Relaxed surfaces of LiNb3O6 (P63/mcm)

Miller indices refer to the conventional cell with roughly a = 5.0 Å, c = 10.5 Å. A slab's termination, or an adsorbate's site, needn't be the most stable one. Unless it was free, the lattice is the bulk crystal's, which may come from another functional.

A (0001) slab (4 Li, 12 Nb and 24 O atoms), relaxed in r2SCAN:
40
Lattice="5.119 0 0 0 8.8663 0 0 0 25.2779" pbc="T T F"
Li 0 0 7.705
O 3.531 0 8.803
O 0.805 1.364 8.801
O 3.37 3.002 8.827
O 0.932 4.433 8.825
O 3.37 5.864 8.827
O 0.805 7.503 8.801
Nb 1.833 0 10.044
Nb 4.21 1.587 10.037
Nb 1.657 2.868 10
Nb 4.374 4.433 9.985
Nb 1.657 5.999 10
Nb 4.21 7.28 10.037
O 3.526 0 11.228
O 0.808 1.385 11.215
O 3.353 3.057 11.218
O 0.972 4.433 11.207
O 3.353 5.809 11.218
O 0.808 7.481 11.215
Li 2.547 4.433 12.617
Li 0.012 0 12.661
O 1.587 0 14.071
O 4.325 1.376 14.06
O 1.751 3.048 14.063
O 4.153 4.433 14.05
O 1.751 5.818 14.063
O 4.325 7.491 14.06
Nb 3.469 2.846 15.241
Nb 0.726 4.433 15.234
Nb 3.469 6.02 15.241
Nb 3.305 0 15.293
Nb 0.902 1.566 15.278
Nb 0.902 7.301 15.278
O 1.628 0 16.453
O 4.309 1.431 16.451
O 1.754 3.069 16.477
O 4.148 4.433 16.475
O 1.754 5.797 16.477
O 4.309 7.435 16.451
Li 2.559 4.433 17.573

A (11-23) slab (10 Li, 30 Nb and 60 O atoms), relaxed in r2SCAN with the first 37 atoms held:
100
Lattice="8.8663 0 0 4.4332 13.0064 0 0 0 24.9717" pbc="T T F"
Li 8.866 1.215 10.939
O 4.433 12.131 11.384
O 7.487 12.031 11.522
O 10.246 12.031 11.522
Nb 1.578 3.871 11.753
Nb 7.288 3.871 11.753
O 3.054 5.343 11.774
O 5.812 5.343 11.774
Nb 4.433 3.768 11.894
O 8.866 5.242 11.912
Li 4.433 6.962 11.972
O 8.866 8.682 12.033
Nb 4.433 10.156 12.051
O 3.054 8.582 12.17
O 5.812 8.582 12.17
Nb 7.288 10.054 12.191
Nb 10.444 10.054 12.191
O 1.379 1.894 12.423
O 7.487 1.894 12.423
O 4.433 1.793 12.56
Li 8.866 12.71 13.005
O 8.866 10.62 13.45
O 5.812 10.52 13.588
O 11.92 10.52 13.588
Nb 2.855 2.36 13.819
Nb 6.011 2.36 13.819
O 1.379 3.832 13.84
O 7.487 3.832 13.84
Nb 8.866 2.257 13.959
O 4.433 3.731 13.978
Li 8.866 5.451 14.038
O 4.433 7.171 14.098
Nb 8.866 8.645 14.117
O 7.487 7.071 14.236
O 10.246 7.071 14.236
Nb 6.011 8.543 14.257
Nb 11.722 8.543 14.257
O 8.941 6.466 6.263
O 1.518 0.535 6.751
O 7.366 0.518 6.757
O 5.863 7.497 7.15
Nb 7.477 6.441 7.461
O 11.517 8.24 7.534
Nb 10.281 6.686 7.684
Nb 4.461 12.865 7.899
Nb 6.036 0.08 8.044
O 5.895 11.4 7.987
O 11.815 11.415 8.013
O 8.933 11.709 7.955
Nb 7.289 12.974 7.995
Li 10.738 9.899 8.082
O 4.422 1.217 8.172
O 7.29 4.733 8.233
Nb 4.268 7.425 8.231
O 10.453 4.837 8.297
O 4.51 5.287 8.302
Li 4.369 2.796 9.114
O 1.438 0.508 9.337
O 7.493 0.552 9.351
O 7.365 6.794 9.512
O 10.183 6.838 9.712
Nb 8.869 5.214 9.758
Nb 2.946 5.413 9.757
Nb 5.91 5.356 9.797
O 4.479 6.993 10.047
O 10.321 10.041 9.999
O 4.409 10.065 10.001
O 7.446 10.006 10.07
Nb 5.944 11.515 10.053
Nb 11.799 11.569 10.089
Li 8.617 8.229 10.195
Nb 8.862 11.499 10.152
O 3.047 3.368 10.346
O 5.799 3.367 10.338
O 8.872 3.285 10.446
Li 4.42 11.539 14.498
O 3.046 0.428 14.711
O 5.804 0.453 14.731
O 8.858 0.361 15.059
O 7.478 8.945 15.717
O 10.308 8.941 15.678
O 4.425 9.059 15.661
O 2.783 2.716 15.871
O 6.053 2.784 15.863
Li 4.069 4.06 15.929
O 8.849 5.666 15.929
Nb 1.649 1.239 16.085
Nb 7.17 1.32 16.113
Nb 4.47 7.156 16.119
Nb 10.394 6.88 16.212
Nb 8.86 12.909 16.219
O 8.865 2.349 16.343
Nb 7.457 6.993 16.309
O 8.901 11.209 16.427
O 3.105 5.778 16.585
Li 8.971 9.472 16.955
O 2.862 0.362 17.302
O 5.946 0.438 17.324
O 5.921 6.587 17.353
O 8.985 7.608 17.436

A (11-23) slab (10 Li, 30 Nb and 60 O atoms), relaxed in r2SCAN with the first 37 atoms held:
100
Lattice="8.8663 0 0 4.4332 13.0064 0 0 0 25.1093" pbc="T T F"
Li 4.433 2.726 10.939
O 4.433 0.636 11.384
O 1.379 0.535 11.522
O 7.487 0.535 11.522
Nb 2.855 5.382 11.753
Nb 6.011 5.382 11.753
O 7.487 6.854 11.774
O 10.246 6.854 11.774
Nb 8.866 5.279 11.894
O 4.433 6.753 11.912
Li 8.866 8.473 11.972
O 4.433 10.194 12.033
Nb 8.866 11.667 12.051
O 7.487 10.093 12.17
O 10.246 10.093 12.17
Nb 6.011 11.565 12.191
Nb 11.722 11.565 12.191
O 3.054 3.405 12.423
O 5.812 3.405 12.423
O 8.866 3.304 12.56
Li 8.866 1.215 13.005
O 4.433 12.131 13.45
O 7.487 12.031 13.588
O 10.246 12.031 13.588
Nb 1.578 3.871 13.819
Nb 7.288 3.871 13.819
O 3.054 5.343 13.84
O 5.812 5.343 13.84
Nb 4.433 3.768 13.959
O 8.866 5.242 13.978
Li 4.433 6.962 14.038
O 8.866 8.682 14.098
Nb 4.433 10.156 14.117
O 3.054 8.582 14.236
O 5.812 8.582 14.236
Nb 7.288 10.054 14.257
Nb 10.444 10.054 14.257
O 4.418 8.434 6.615
O 8.897 2.25 6.908
O 7.46 9.65 7.419
O 10.243 9.665 7.444
O 5.915 0.097 7.755
Nb 8.864 8.181 7.776
Nb 5.96 8.51 7.815
Nb 11.75 8.529 7.827
O 7.413 12.935 7.941
Nb 1.5 1.421 7.962
Nb 7.494 1.362 7.986
Li 8.737 11.094 7.998
O 4.456 12.938 7.994
Nb 4.362 1.373 8.057
O 8.868 6.27 8.281
O 5.824 6.55 8.269
O 3.036 6.558 8.274
O 5.949 2.109 9.114
O 2.965 2.039 9.32
O 8.889 2.024 9.366
Li 8.868 3.927 9.425
Nb 7.351 6.823 9.711
Nb 10.378 6.827 9.712
Nb 4.429 6.785 9.825
O 8.86 8.287 9.769
O 3.035 8.414 9.788
O 5.829 8.409 9.778
O 8.899 11.619 9.968
Nb 2.901 0.038 10.082
Nb 5.97 0.036 10.096
Nb 8.875 0.067 10.061
O 5.844 11.547 10.097
O 11.858 11.556 10.091
Li 4.453 9.823 10.22
O 7.457 4.838 10.366
O 10.277 4.839 10.364
O 4.432 4.818 10.459
O 4.426 1.783 14.321
O 1.437 1.861 14.327
O 7.455 1.835 14.45
Li 8.92 12.693 14.894
O 8.878 10.652 15.534
O 11.877 10.547 15.603
O 5.848 10.608 15.604
Nb 2.937 2.115 15.773
Li 8.231 5.574 15.824
Nb 5.917 2.194 15.862
Nb 8.863 2.217 15.889
O 7.435 3.832 15.885
O 1.426 3.642 15.982
O 4.422 3.579 16.016
O 4.441 7.26 16.046
O 7.52 7.254 16.125
Nb 6.016 8.581 16.338
Nb 8.789 8.71 16.296
Nb 3.115 8.574 16.362
O 4.434 1.044 16.555
O 1.422 1.071 16.669
Li 5.642 12.141 16.725
O 7.412 1.553 16.979
O 10.37 7.975 17.201
O 4.46 9.274 17.466
O 7.455 9.33 17.491

A (0001) slab (2 Li, 6 Nb and 12 O atoms), relaxed in r2SCAN with the first 10 atoms held:
20
Lattice="5.119 0 0 -2.5595 4.4332 0 0 0 23.8539" pbc="T T F"
O 1.593 0 9.791
O -0.796 1.379 9.791
O 1.763 3.054 9.791
Li 0 0 11.215
O 3.526 0 12.639
O 0.796 1.379 12.639
O -1.763 3.054 12.639
Nb 1.822 0 13.839
Nb -0.911 1.578 13.839
Nb 1.648 2.855 13.839
O 1.633 0 7.418
O -0.816 1.414 7.418
O 1.743 3.019 7.418
Nb 3.315 0 8.57
Nb 0.902 1.562 8.57
Nb -1.657 2.871 8.57
O 3.506 0 15.095
O 0.807 1.397 15.095
O -1.753 3.036 15.095
Li 0 0 16.089

A (11-21) slab (10 Li, 30 Nb and 60 O atoms), relaxed in r2SCAN with the first 36 atoms held:
100
Lattice="8.8663 0 0 4.4332 10.8054 0 0 0 27.2132" pbc="T T F"
Nb 8.866 1.769 11.347
Nb 2.855 1.728 11.516
Nb 6.011 1.728 11.516
O 4.433 0.4 11.894
O 1.379 0.36 12.059
O 7.487 0.36 12.059
O 3.054 5.688 12.363
O 5.812 5.688 12.363
O 4.433 2.733 12.462
O 8.866 5.648 12.529
Li 4.433 9.593 12.496
O 1.379 2.692 12.628
O 7.487 2.692 12.628
O 5.812 8.021 12.932
O 11.92 8.021 12.932
O 8.866 7.98 13.098
Nb 7.288 6.653 13.476
Nb 10.444 6.653 13.476
Nb 4.433 6.612 13.644
Li 8.866 3.887 13.739
Nb 4.433 1.163 13.834
Nb 1.578 1.121 14.002
Nb 7.288 1.121 14.002
O 4.433 10.599 14.38
O 7.487 10.559 14.546
O 10.246 10.559 14.546
O 7.487 5.082 14.85
O 10.246 5.082 14.85
O 8.866 2.126 14.949
O 4.433 5.042 15.016
Li 8.866 8.987 14.982
O 3.054 2.086 15.115
O 5.812 2.086 15.115
O 7.487 7.414 15.419
O 10.246 7.414 15.419
O 4.433 7.374 15.584
Li 9.281 4.889 7.387
O 2.888 6.644 7.637
O 8.833 6.672 7.621
O 5.885 7.957 7.59
O 5.902 2.654 7.707
O 2.978 2.772 7.738
O 8.907 3.071 7.794
O 8.828 9.141 8.27
O 11.826 9.104 8.256
Nb 4.177 7.665 8.477
Nb 7.559 7.777 8.49
Nb 10.323 7.763 8.591
Nb 4.438 2.361 8.924
Nb 1.505 2.421 9.008
Nb 7.382 2.478 8.994
O 8.813 1.019 9.405
O 5.935 0.925 9.583
O 3.046 0.953 9.551
Li 11.789 10.21 9.841
O 4.503 6.25 9.934
O 7.298 6.299 9.869
O 10.285 6.242 9.971
O 5.832 3.325 10.146
Li 8.68 10.15 10.117
O 3.017 3.319 10.178
O 8.894 3.371 10.174
O 7.353 8.608 10.411
O 4.444 8.597 10.461
O 10.306 8.63 10.501
Nb 11.729 7.22 11.008
Nb 5.932 7.259 11.033
Nb 8.85 7.2 11.13
Li 4.424 4.45 11.39
Li 4.506 3.292 15.932
Nb 5.981 6.048 16
Nb 8.858 6.037 16.038
Nb 2.891 6.058 15.979
Nb 8.872 0.495 16.315
Nb 2.935 0.547 16.443
Nb 5.943 0.538 16.441
O 5.911 9.891 16.944
O 11.85 9.867 16.942
O 8.871 10.03 17.195
Li 4.553 8.43 17.253
O 5.917 4.464 17.434
O 8.847 4.482 17.394
O 1.418 1.475 17.587
O 7.449 1.451 17.602
O 4.448 1.681 17.618
O 2.896 4.48 17.679
Li 8.863 2.727 17.798
O 5.9 6.921 17.948
O 8.841 6.919 17.918
O 2.953 6.858 18.149
Nb 4.502 5.536 18.361
Nb 10.246 5.601 18.443
Nb 7.366 5.537 18.484
Nb 5.827 10.636 18.782
Nb 11.935 10.586 18.77
Nb 4.435 0.293 18.914
O 4.473 9.297 19.222
O 8.838 5.159 19.77
O 6.011 0.158 19.998
O 2.866 0.265 20.015

A (11-22) slab (10 Li, 30 Nb and 60 O atoms), relaxed in r2SCAN with the first 35 atoms held:
100
Lattice="8.8663 0 0 0 11.6795 0 0 0 26.2828" pbc="T T F"
Nb 0 6.278 11.139
O 4.433 1.618 11.459
O 1.379 1.543 11.612
O 7.487 1.543 11.612
O 3.054 4.527 11.991
O 5.812 4.527 11.991
O 0 4.452 12.144
Nb 4.433 11.472 12.464
Nb 1.578 11.396 12.62
Nb 7.288 11.396 12.62
O 0 10.018 12.707
O 3.054 9.943 12.86
O 5.812 9.943 12.86
Li 0 2.474 12.952
O 3.054 6.685 13.043
O 5.812 6.685 13.043
Li 4.433 8.314 12.952
O 0 6.61 13.197
Nb 1.578 5.233 13.283
Nb 7.288 5.233 13.283
Nb 4.433 5.157 13.439
O 0 0.496 13.759
O 3.054 0.422 13.912
O 5.812 0.422 13.912
O 1.379 3.405 14.292
O 7.487 3.405 14.292
O 4.433 3.331 14.445
Nb 0 10.35 14.765
Nb 2.855 10.274 14.921
Nb 6.011 10.274 14.921
O 4.433 8.896 15.007
O 1.379 8.821 15.161
O 7.487 8.821 15.161
Li 4.433 1.353 15.252
Li 0 7.192 15.252
O 2.895 1.586 6.752
O 2.919 6.513 7.593
O 8.826 6.601 7.65
O 0.02 3.222 7.66
O 5.91 7.825 7.817
Nb 4.408 1.648 8.003
Nb 1.506 1.99 7.978
O 5.905 0.462 8.121
O 0.01 0.653 8.123
Nb 7.403 2.025 8.214
Li 0.006 4.911 8.511
Nb 4.219 7.309 8.628
Nb 7.571 7.535 8.713
O 2.997 8.767 8.715
Nb 1.492 7.413 8.752
O 0.019 8.859 8.777
O 3.008 2.651 9.143
O 5.906 2.656 9.281
O 4.527 5.591 9.725
O 7.376 5.664 9.672
O 1.394 5.568 9.751
Nb 2.92 0.841 10.283
Nb 5.939 0.758 10.29
Nb 8.847 0.826 10.275
Li 3.03 9.469 10.509
O 1.514 10.993 10.528
O 4.358 11.022 10.481
O 7.43 10.991 10.547
O 7.373 7.813 10.739
Li 4.518 3.53 10.802
O 1.47 7.792 10.809
O 4.459 7.777 10.759
Li 8.754 9.403 10.761
Nb 2.896 6.305 11
Nb 5.94 6.338 11.035
O 1.439 5.56 15.398
O 7.444 5.563 15.388
O 4.427 5.552 15.46
Nb 2.92 4.109 15.626
Nb 5.947 4.123 15.611
Nb 0.008 4.057 15.672
Li 4.389 7.236 16.149
O 4.365 11.09 16.061
O 1.41 10.953 16.198
O 7.507 10.991 16.184
O 8.808 2.152 16.382
O 5.842 2.201 16.634
O 2.97 2.246 16.677
O 0.002 7.84 17.172
O 3.052 8.038 17.299
Nb 1.458 9.122 17.331
Nb 7.29 9.121 17.255
O 5.761 7.961 17.372
Li 8.832 0.06 17.519
Nb 4.501 9.57 17.455
Nb 7.403 2.774 17.731
O 8.863 4.207 17.784
Nb 1.404 2.765 17.881
Nb 4.36 3.15 17.886
O 5.946 4.244 17.951
O 8.858 9.992 18.287
O 2.87 10.254 18.258
O 5.966 10.183 18.425
O 8.768 1.747 18.727
O 2.839 3.114 19.1

A (11-22) slab (10 Li, 30 Nb and 60 O atoms), relaxed in r2SCAN with the first 35 atoms held:
100
Lattice="8.8663 0 0 0 11.6795 0 0 0 26.1295" pbc="T T F"
Nb 0 4.035 10.985
O 4.433 11.054 11.305
O 1.379 10.979 11.459
O 7.487 10.979 11.459
O 3.054 2.284 11.838
O 5.812 2.284 11.838
O 0 2.209 11.991
Nb 4.433 9.228 12.311
Nb 1.578 9.152 12.467
Nb 7.288 9.152 12.467
O 0 7.774 12.554
O 3.054 7.7 12.707
O 5.812 7.7 12.707
Li 0 0.231 12.798
Li 4.433 6.071 12.798
O 3.054 4.442 12.89
O 5.812 4.442 12.89
O 0 4.367 13.043
Nb 1.578 2.989 13.13
Nb 7.288 2.989 13.13
Nb 4.433 2.913 13.286
O 0 9.932 13.606
O 3.054 9.857 13.759
O 5.812 9.857 13.759
O 1.379 1.162 14.138
O 7.487 1.162 14.138
O 4.433 1.087 14.292
Nb 0 8.106 14.612
Nb 2.855 8.03 14.768
Nb 6.011 8.03 14.768
O 4.433 6.653 14.854
O 1.379 6.578 15.007
O 7.487 6.578 15.007
Li 0 4.949 15.099
Li 4.433 10.788 15.099
O 0 1.012 7.448
O 0 4.56 7.582
O 2.982 6.057 7.716
O 5.885 6.057 7.716
O 3.015 9.949 8.017
O 5.851 9.949 8.017
O 0 10.123 7.969
Nb 4.433 11.394 7.951
Nb 1.49 11.49 7.995
Nb 7.377 11.49 7.995
Li 0 2.774 8.26
Li 4.433 8.503 8.269
Nb 1.452 5.391 8.655
Nb 7.415 5.391 8.655
Nb 4.433 5.199 8.781
O 0 6.689 8.821
O 2.961 0.518 9.137
O 5.905 0.518 9.137
O 1.414 3.448 9.503
O 4.433 3.392 9.489
O 7.453 3.448 9.503
Nb 0 10.273 10.106
Nb 2.895 10.279 10.145
Nb 5.971 10.279 10.145
O 4.433 8.841 10.242
O 1.434 8.792 10.378
O 7.432 8.792 10.378
O 1.417 5.575 10.683
O 4.433 5.605 10.665
O 7.449 5.575 10.683
Li 0 7.163 10.708
Li 4.433 1.273 10.805
Nb 2.885 4.103 10.853
Nb 5.981 4.103 10.853
O 1.355 3.357 15.178
O 7.511 3.357 15.178
O 4.433 3.295 15.307
Nb 0 1.909 15.512
Nb 2.915 1.855 15.472
Nb 5.951 1.855 15.472
O 4.433 8.819 15.877
O 1.385 8.707 16.039
O 7.482 8.707 16.039
O 3.014 11.652 16.463
O 5.852 11.652 16.463
Li 4.433 4.165 17.045
O 0 5.454 16.975
Nb 1.529 6.73 17.09
Nb 7.337 6.73 17.09
O 3.051 5.556 17.201
O 5.815 5.556 17.201
Nb 4.433 7.125 17.165
Li 0 9.294 17.377
O 0 1.867 17.517
O 2.996 2.262 17.503
O 5.87 2.262 17.503
Nb 1.625 0.6 17.738
Nb 7.241 0.6 17.738
Nb 4.433 0.84 17.811
O 0 11.116 17.79
O 0 7.575 18.085
O 2.914 7.809 18.092
O 5.952 7.809 18.092
O 2.929 0.355 19.071
O 5.937 0.355 19.071

A (10-12) slab (8 Li, 24 Nb and 48 O atoms), relaxed in r2SCAN with the first 34 atoms held:
80
Lattice="5.119 0 0 0 13.7411 0 0 0 28.8228" pbc="T T F"
Nb 1.648 2.137 11.703
Nb 0.911 9.007 11.703
O 0.796 0.267 12.056
O 1.763 7.138 12.056
Li 2.559 5.16 12.191
Li 0 12.03 12.191
O 3.356 3.182 12.326
O 4.323 10.052 12.326
Nb 4.208 1.312 12.679
Nb 3.471 8.183 12.679
O 4.152 6.248 13.11
O 3.526 13.118 13.11
O 0.796 2.101 13.605
O 1.763 8.972 13.605
Nb 1.822 0.294 13.885
Nb 0.737 7.165 13.885
O 1.763 5.358 14.164
O 0.796 12.228 14.164
O 3.526 1.211 14.659
O 4.152 8.082 14.659
Nb 3.471 6.147 15.09
Nb 4.208 13.017 15.09
O 4.323 4.277 15.443
O 3.356 11.148 15.443
Li 0 2.299 15.578
Li 2.559 9.17 15.578
O 0.796 0.321 15.713
O 1.763 7.192 15.713
Nb 0.911 5.323 16.066
Nb 1.648 12.193 16.066
O 1.593 3.387 16.497
O 0.967 10.258 16.497
O 4.323 6.111 16.992
O 3.356 12.982 16.992
O 0.718 3.501 7.432
O 1.842 10.371 7.432
Nb 4.443 4.515 8.073
Nb 3.236 11.385 8.073
O 3.317 2.908 8.418
O 4.361 9.779 8.418
O 0.706 5.568 8.85
O 1.853 12.439 8.85
Nb 1.65 3.761 9.255
Nb 0.91 10.632 9.255
O 0.836 1.942 9.777
O 3.306 4.859 9.81
O 1.724 8.813 9.777
O 4.372 11.73 9.81
Li 1.749 0.129 9.975
Li 0.81 6.999 9.975
Nb 4.233 2.988 10.426
Nb 3.445 9.859 10.426
O 3.311 1.171 10.841
O 4.367 8.042 10.841
O 0.842 3.996 11.131
O 1.718 10.866 11.131
Nb 3.309 4.306 17.267
Nb 4.369 11.176 17.267
O 4.326 2.499 17.63
O 3.353 9.369 17.63
O 1.623 5.236 18.06
O 0.936 12.107 18.06
Nb 0.898 3.363 18.452
Nb 1.661 10.234 18.452
Li 4.741 6.537 18.785
Li 2.938 13.407 18.785
O 1.805 1.414 19.01
O 0.755 8.285 19.01
O 4.329 4.409 19.115
O 3.35 11.279 19.115
Nb 3.45 2.563 19.542
Nb 4.228 9.433 19.542
O 4.318 0.714 19.811
O 3.361 7.585 19.811
O 1.742 3.319 20.415
O 0.818 10.19 20.415
Nb 0.599 1.654 20.673
Nb 1.96 8.524 20.673
O 4.371 2.703 21.375
O 3.308 9.574 21.375

A (10-10) slab (6 Li, 18 Nb and 36 O atoms), relaxed in r2SCAN:
60
Lattice="5.119 0 0 0 10.4979 0 0 0 26.8022" pbc="T T F"
Nb 3.183 2.624 7.645
Nb 1.936 7.873 7.645
O 1.803 1.348 7.704
O 1.803 3.901 7.704
O 3.316 6.597 7.704
O 3.316 9.15 7.704
O 4.264 1.426 8.867
O 4.264 3.823 8.867
O 0.855 6.675 8.867
O 0.855 9.072 8.867
Nb 0.859 2.624 9.025
Nb 4.26 7.873 9.025
Li 2.559 0 9.078
Li 2.559 5.249 9.078
O 1.762 1.407 10.42
O 1.762 3.842 10.42
O 3.357 6.656 10.42
O 3.357 9.091 10.42
Nb 3.469 2.624 10.519
Nb 1.65 7.873 10.519
Nb 0.887 2.624 11.848
Nb 4.232 7.873 11.848
O 4.3 1.415 12.01
O 4.3 3.834 12.01
O 0.819 6.664 12.01
O 0.819 9.083 12.01
Li 0 0 13.401
O 1.581 1.421 13.401
Nb 3.293 2.624 13.401
O 1.581 3.828 13.401
Li 0 5.249 13.401
O 3.538 6.67 13.401
Nb 1.826 7.873 13.401
O 3.538 9.077 13.401
O 4.3 1.415 14.792
O 4.3 3.834 14.792
O 0.819 6.664 14.792
O 0.819 9.083 14.792
Nb 0.887 2.624 14.954
Nb 4.232 7.873 14.954
Nb 3.469 2.624 16.283
Nb 1.65 7.873 16.283
O 1.762 1.407 16.382
O 1.762 3.842 16.382
O 3.357 6.656 16.382
O 3.357 9.091 16.382
Li 2.559 0 17.725
Li 2.559 5.249 17.725
Nb 0.859 2.624 17.778
Nb 4.26 7.873 17.778
O 4.264 1.426 17.935
O 4.264 3.823 17.935
O 0.855 6.675 17.935
O 0.855 9.072 17.935
O 1.803 1.348 19.098
O 1.803 3.901 19.098
O 3.316 6.597 19.098
O 3.316 9.15 19.098
Nb 3.183 2.624 19.157
Nb 1.936 7.873 19.157

A (10-13) slab (8 Li, 24 Nb and 48 O atoms), relaxed in r2SCAN with the first 33 atoms held:
80
Lattice="5.119 0 0 2.5595 16.9435 0 0 0 25.4588" pbc="T T F"
O 3.356 1.737 10.691
Nb 4.208 3.64 10.719
O 3.526 5.622 10.683
O 1.763 9.784 11.027
Nb 5.856 11.61 11.114
O 6.882 13.437 11.202
O 0.967 0.655 11.546
Nb 1.648 2.637 11.51
O 0.796 4.539 11.538
Li 5.119 6.504 11.801
O 4.323 8.469 12.064
Nb 3.471 10.372 12.092
O 4.152 12.354 12.057
O 5.915 16.516 12.4
Nb 4.382 1.399 12.488
O 3.356 3.225 12.575
O 1.593 7.387 12.919
Nb 6.03 9.369 12.883
O 1.763 11.271 12.911
Li 2.559 13.236 13.174
O 0.967 2.142 13.43
O 3.356 15.201 13.438
Nb 1.648 0.16 13.465
O 4.323 6.304 13.773
Nb 3.297 8.13 13.861
O 4.323 9.957 13.949
O 3.356 1.06 14.285
O 6.086 14.119 14.292
Nb 6.767 16.101 14.257
Li 2.559 3.025 14.548
O 1.763 4.99 14.811
Nb 6.03 6.892 14.839
O 1.593 8.874 14.803
O 7.109 15.205 7.035
O 3.636 6.681 7.165
O 4.295 1.332 7.336
O 0.796 5.169 7.744
Nb 1.839 6.955 7.702
Li 4.98 2.976 7.908
Nb 6.209 16.734 7.887
O 1.763 8.695 7.955
O 4.339 16.76 8.095
O 4.337 13.161 8.27
Nb 3.492 14.931 8.325
O 3.464 4.051 8.768
Nb 4.3 5.885 8.857
Li 2.349 10.026 9.117
O 6.867 11.935 9.271
Nb 6.043 13.841 9.325
O 6.952 15.882 9.438
O 5.884 6.738 9.646
O 0.814 2.964 9.652
Nb 1.732 4.836 9.721
O 4.159 10.833 10.157
Nb 3.452 12.799 10.153
O 4.339 14.718 10.182
Li 4.947 16.486 10.753
O 3.361 13.004 15.195
Nb 4.366 14.879 15.232
O 3.357 16.728 15.326
O 4.38 3.817 15.642
Nb 3.478 5.895 15.658
O 4.312 7.805 15.692
Li 4.739 9.938 15.793
O 5.828 11.651 16.106
Nb 6.811 13.689 16.19
O 6.059 15.635 16.203
Nb 0.967 4.792 16.695
O 1.803 6.585 16.706
O 1.843 2.947 16.835
Nb 4.275 12.684 17.035
O 3.359 14.549 17.07
Li 7.526 16.707 17.091
Nb 3.687 3.015 17.231
O 3.643 10.79 17.225
O 4.322 1.433 17.667
Nb 1.835 11.217 17.745
O 5.908 13.14 18.009
O 4.689 4.493 18.059
O 6.692 10.721 19.363
